Relaxed structures: Ti8TaW27

A second Ta atom was put on W sites at different distances from the first, in Ta-doped Ti2W7. All runs used one cell of 36 atoms, in which the atoms and the lattice relaxed.

Ti8TaW27 (P3m1), relaxed in r2SCAN:
{"group": "P3m1", "cell": {"a": 8.975, "c": 8.19}, "sites": [["Ta", "1b", "1/3", "2/3", 0.4381], ["Ti", "1a", 0, 0, 0.2209], ["Ti", "1b", "1/3", "2/3", 0.7823], ["Ti", "3d", 0.0008, 0.5004, 0.2205], ["Ti", "3d", 0.3329, 0.1664, 0.78], ["W", "1a", 0, 0, 0.563], ["W", "1a", 0, 0, 0.8875], ["W", "1b", "1/3", "2/3", 0.1086], ["W", "1c", "2/3", "1/3", 0.0003], ["W", "1c", "2/3", "1/3", 0.3348], ["W", "1c", "2/3", "1/3", 0.6642], ["W", "3d", 0.165, 0.33, 0.3349], ["W", "3d", 0.1665, 0.333, 0.9998], ["W", "3d", 0.1666, 0.3332, 0.6642], ["W", "3d", 0.3334, 0.1667, 0.4382], ["W", "3d", 0.3338, 0.1669, 0.1124], ["W", "3d", 0.5003, 0.0007, 0.8875], ["W", "3d", 0.5012, 0.0025, 0.5626]]}

Ti8TaW27 (P3m1), relaxed in PBEsol:
{"group": "P3m1", "cell": {"a": 8.916, "c": 8.156}, "sites": [["Ta", "1c", "2/3", "1/3", 0.4392], ["Ti", "1a", 0, 0, 0.221], ["Ti", "1c", "2/3", "1/3", 0.7817], ["Ti", "3d", 0.1665, 0.333, 0.7797], ["Ti", "3d", 0.5003, 0.0006, 0.2206], ["W", "1a", 0, 0, 0.5618], ["W", "1a", 0, 0, 0.8876], ["W", "1b", "1/3", "2/3", 0.0003], ["W", "1b", "1/3", "2/3", 0.3344], ["W", "1b", "1/3", "2/3", 0.6647], ["W", "1c", "2/3", "1/3", 0.109], ["W", "3d", 0.0006, 0.5003, 0.8876], ["W", "3d", 0.0023, 0.5011, 0.5615], ["W", "3d", 0.1667, 0.3334, 0.4392], ["W", "3d", 0.1669, 0.3338, 0.1123], ["W", "3d", 0.3302, 0.1651, 0.3345], ["W", "3d", 0.333, 0.1665, 0.9999], ["W", "3d", 0.3332, 0.1666, 0.6648]]}

Ti4TaW13 (P3m1), close pair, relaxed in r2SCAN:
{"group": "P3m1", "cell": {"a": 8.984, "c": 8.207}, "sites": [["Ta", "1a", 0, 0, 0.5586], ["Ta", "1a", 0, 0, 0.8922], ["Ti", "1a", 0, 0, 0.221], ["Ti", "1c", "2/3", "1/3", 0.7778], ["Ti", "3d", 0.0002, 0.5001, 0.2205], ["Ti", "3d", 0.168, 0.336, 0.7787], ["W", "1b", "1/3", "2/3", 0.3349], ["W", "1b", "1/3", "2/3", 0.6646], ["W", "1b", "1/3", "2/3", 0.9998], ["W", "1c", "2/3", "1/3", 0.1128], ["W", "1c", "2/3", "1/3", 0.4381], ["W", "3d", 0.0001, 0.5001, 0.5617], ["W", "3d", 0.0006, 0.5003, 0.8874], ["W", "3d", 0.1663, 0.3327, 0.1117], ["W", "3d", 0.168, 0.3359, 0.4372], ["W", "3d", 0.334, 0.167, 0.3362], ["W", "3d", 0.3357, 0.1679, 0.6655], ["W", "3d", 0.3373, 0.1686, 0.0012]]}

Ti4TaW13 (P3m1), close pair, relaxed in PBEsol:
{"group": "P3m1", "cell": {"a": 8.924, "c": 8.171}, "sites": [["Ta", "1b", "1/3", "2/3", 0.1083], ["Ta", "1b", "1/3", "2/3", 0.4423], ["Ti", "1a", 0, 0, 0.2223], ["Ti", "1b", "1/3", "2/3", 0.7789], ["Ti", "3d", 0.3335, 0.1667, 0.7792], ["Ti", "3d", 0.5013, 0.0027, 0.2213], ["W", "1a", 0, 0, 0.5609], ["W", "1a", 0, 0, 0.8874], ["W", "1c", "2/3", "1/3", 0.3349], ["W", "1c", "2/3", "1/3", 0.6654], ["W", "1c", "2/3", "1/3", 0], ["W", "3d", 0.0003, 0.5002, 0.888], ["W", "3d", 0.1649, 0.3297, 0.999], ["W", "3d", 0.1654, 0.3308, 0.3342], ["W", "3d", 0.1663, 0.3326, 0.6645], ["W", "3d", 0.3334, 0.1667, 0.4394], ["W", "3d", 0.3339, 0.1669, 0.1125], ["W", "3d", 0.5012, 0.0025, 0.5616]]}

Ti4TaW13 (Cm), middle pair, relaxed in r2SCAN:
{"group": "Cm", "cell": {"a": 15.576, "b": 8.992, "c": 8.19, "beta": 90.04}, "sites": [["Ta", "2a", 0.0002, 0.5, 0.3354], ["Ta", "2a", 0.1663, 0.5, 0.5618], ["Ti", "2a", 0.1669, 0, 0.2186], ["Ti", "2a", 0.1684, 0.5, 0.2166], ["Ti", "2a", 0.3329, 0.5, 0.7786], ["Ti", "2a", 0.3331, 0, 0.7795], ["Ti", "4b", 0.0837, 0.2502, 0.7798], ["Ti", "4b", 0.4157, 0.252, 0.2194], ["W", "2a", 0.1664, 0, 0.8881], ["W", "2a", 0.1667, 0, 0.5622], ["W", "2a", 0.1669, 0.5, 0.8914], ["W", "2a", 0.3317, 0, 0.4377], ["W", "2a", 0.3337, 0, 0.1132], ["W", "2a", 0.3337, 0.5, 0.112], ["W", "2a", 0.3345, 0.5, 0.4375], ["W", "2a", 0.4982, 0, 0.6676], ["W", "2a", 0.4997, 0.5, 0.6654], ["W", "2a", 0.4998, 0, 0.9979], ["W", "2a", 0.4999, 0.5, 0.3357], ["W", "2a", 0.5, 0.5, 0.9993], ["W", "4b", 0.083, 0.2499, 0.113], ["W", "4b", 0.0836, 0.2456, 0.4379], ["W", "4b", 0.2501, 0.25, 0.3358], ["W", "4b", 0.2501, 0.2498, 0.9998], ["W", "4b", 0.2509, 0.2479, 0.6654], ["W", "4b", 0.4167, 0.2508, 0.8877], ["W", "4b", 0.4168, 0.2497, 0.562]]}

Ti4TaW13 (Cm), middle pair, relaxed in PBEsol:
{"group": "Cm", "cell": {"a": 15.469, "b": 8.932, "c": 8.157, "beta": 90.03}, "sites": [["Ta", "2a", 0.0001, 0.5, 0.3348], ["Ta", "2a", 0.1664, 0.5, 0.5608], ["Ti", "2a", 0.1669, 0, 0.219], ["Ti", "2a", 0.1683, 0.5, 0.2172], ["Ti", "2a", 0.333, 0.5, 0.7786], ["Ti", "2a", 0.3331, 0, 0.7792], ["Ti", "4b", 0.0836, 0.25, 0.7796], ["Ti", "4b", 0.4158, 0.2519, 0.2197], ["W", "2a", 0.1664, 0, 0.888], ["W", "2a", 0.1666, 0, 0.561], ["W", "2a", 0.1669, 0.5, 0.8911], ["W", "2a", 0.3319, 0, 0.439], ["W", "2a", 0.3335, 0, 0.1128], ["W", "2a", 0.3336, 0.5, 0.1121], ["W", "2a", 0.3344, 0.5, 0.4388], ["W", "2a", 0.4983, 0, 0.6677], ["W", "2a", 0.4998, 0.5, 0.666], ["W", "2a", 0.4999, 0, 0.9979], ["W", "2a", 0.4999, 0.5, 0.3353], ["W", "2a", 0.5, 0.5, 0.9994], ["W", "4b", 0.0831, 0.2497, 0.1127], ["W", "4b", 0.0835, 0.2459, 0.4391], ["W", "4b", 0.2501, 0.25, 0.3352], ["W", "4b", 0.2501, 0.2498, 0.9998], ["W", "4b", 0.2509, 0.248, 0.6658], ["W", "4b", 0.4167, 0.2508, 0.8878], ["W", "4b", 0.4167, 0.2499, 0.561]]}

Ti4TaW13 (Cm), far pair, relaxed in r2SCAN:
{"group": "Cm", "cell": {"a": 15.58, "b": 8.994, "c": 8.191, "beta": 90.02}, "sites": [["Ta", "2a", 0.0001, 0, 0.0002], ["Ta", "2a", 0.3331, 0.5, 0.5619], ["Ti", "2a", 0.1664, 0, 0.7792], ["Ti", "2a", 0.1671, 0.5, 0.7796], ["Ti", "2a", 0.3331, 0, 0.2198], ["Ti", "2a", 0.3336, 0.5, 0.2174], ["Ti", "4b", 0.0833, 0.2492, 0.2198], ["Ti", "4b", 0.4166, 0.2511, 0.7796], ["W", "2a", 0.0001, 0, 0.3388], ["W", "2a", 0.0003, 0.5, 0.336], ["W", "2a", 0.0018, 0, 0.662], ["W", "2a", 0.1654, 0.5, 0.4374], ["W", "2a", 0.1663, 0.5, 0.1135], ["W", "2a", 0.167, 0, 0.4371], ["W", "2a", 0.1683, 0, 0.1135], ["W", "2a", 0.3316, 0.5, 0.8907], ["W", "2a", 0.3334, 0, 0.5619], ["W", "2a", 0.3336, 0, 0.8865], ["W", "2a", 0.4998, 0, 0.6651], ["W", "2a", 0.5, 0, 0.9996], ["W", "4b", 0.0835, 0.2504, 0.5618], ["W", "4b", 0.084, 0.2529, 0.8866], ["W", "4b", 0.2493, 0.2471, 0.6649], ["W", "4b", 0.2499, 0.2503, 0.3361], ["W", "4b", 0.2499, 0.2498, 0.0002], ["W", "4b", 0.416, 0.247, 0.1134], ["W", "4b", 0.4172, 0.2477, 0.4375]]}

Ti4TaW13 (Cm), far pair, relaxed in PBEsol:
{"group": "Cm", "cell": {"a": 15.474, "b": 8.933, "c": 8.158, "beta": 90.01}, "sites": [["Ta", "2a", 0.0001, 0, 0.0002], ["Ta", "2a", 0.3331, 0.5, 0.5608], ["Ti", "2a", 0.1666, 0, 0.7788], ["Ti", "2a", 0.1669, 0.5, 0.7795], ["Ti", "2a", 0.3331, 0, 0.2201], ["Ti", "2a", 0.3335, 0.5, 0.2182], ["Ti", "4b", 0.0834, 0.2495, 0.2203], ["Ti", "4b", 0.4166, 0.2507, 0.7793], ["W", "2a", 0.0001, 0, 0.338], ["W", "2a", 0.0002, 0.5, 0.3356], ["W", "2a", 0.0017, 0, 0.6627], ["W", "2a", 0.1655, 0.5, 0.4386], ["W", "2a", 0.1663, 0.5, 0.1134], ["W", "2a", 0.167, 0, 0.4383], ["W", "2a", 0.1682, 0, 0.1133], ["W", "2a", 0.3317, 0.5, 0.8903], ["W", "2a", 0.3334, 0, 0.5608], ["W", "2a", 0.3336, 0, 0.8867], ["W", "2a", 0.4998, 0, 0.6655], ["W", "2a", 0.5, 0, 0.9997], ["W", "4b", 0.0834, 0.2504, 0.5607], ["W", "4b", 0.084, 0.2527, 0.8868], ["W", "4b", 0.2493, 0.2473, 0.6653], ["W", "4b", 0.2499, 0.2502, 0.3355], ["W", "4b", 0.2499, 0.2498, 0.0001], ["W", "4b", 0.416, 0.2472, 0.1133], ["W", "4b", 0.4171, 0.2479, 0.4386]]}
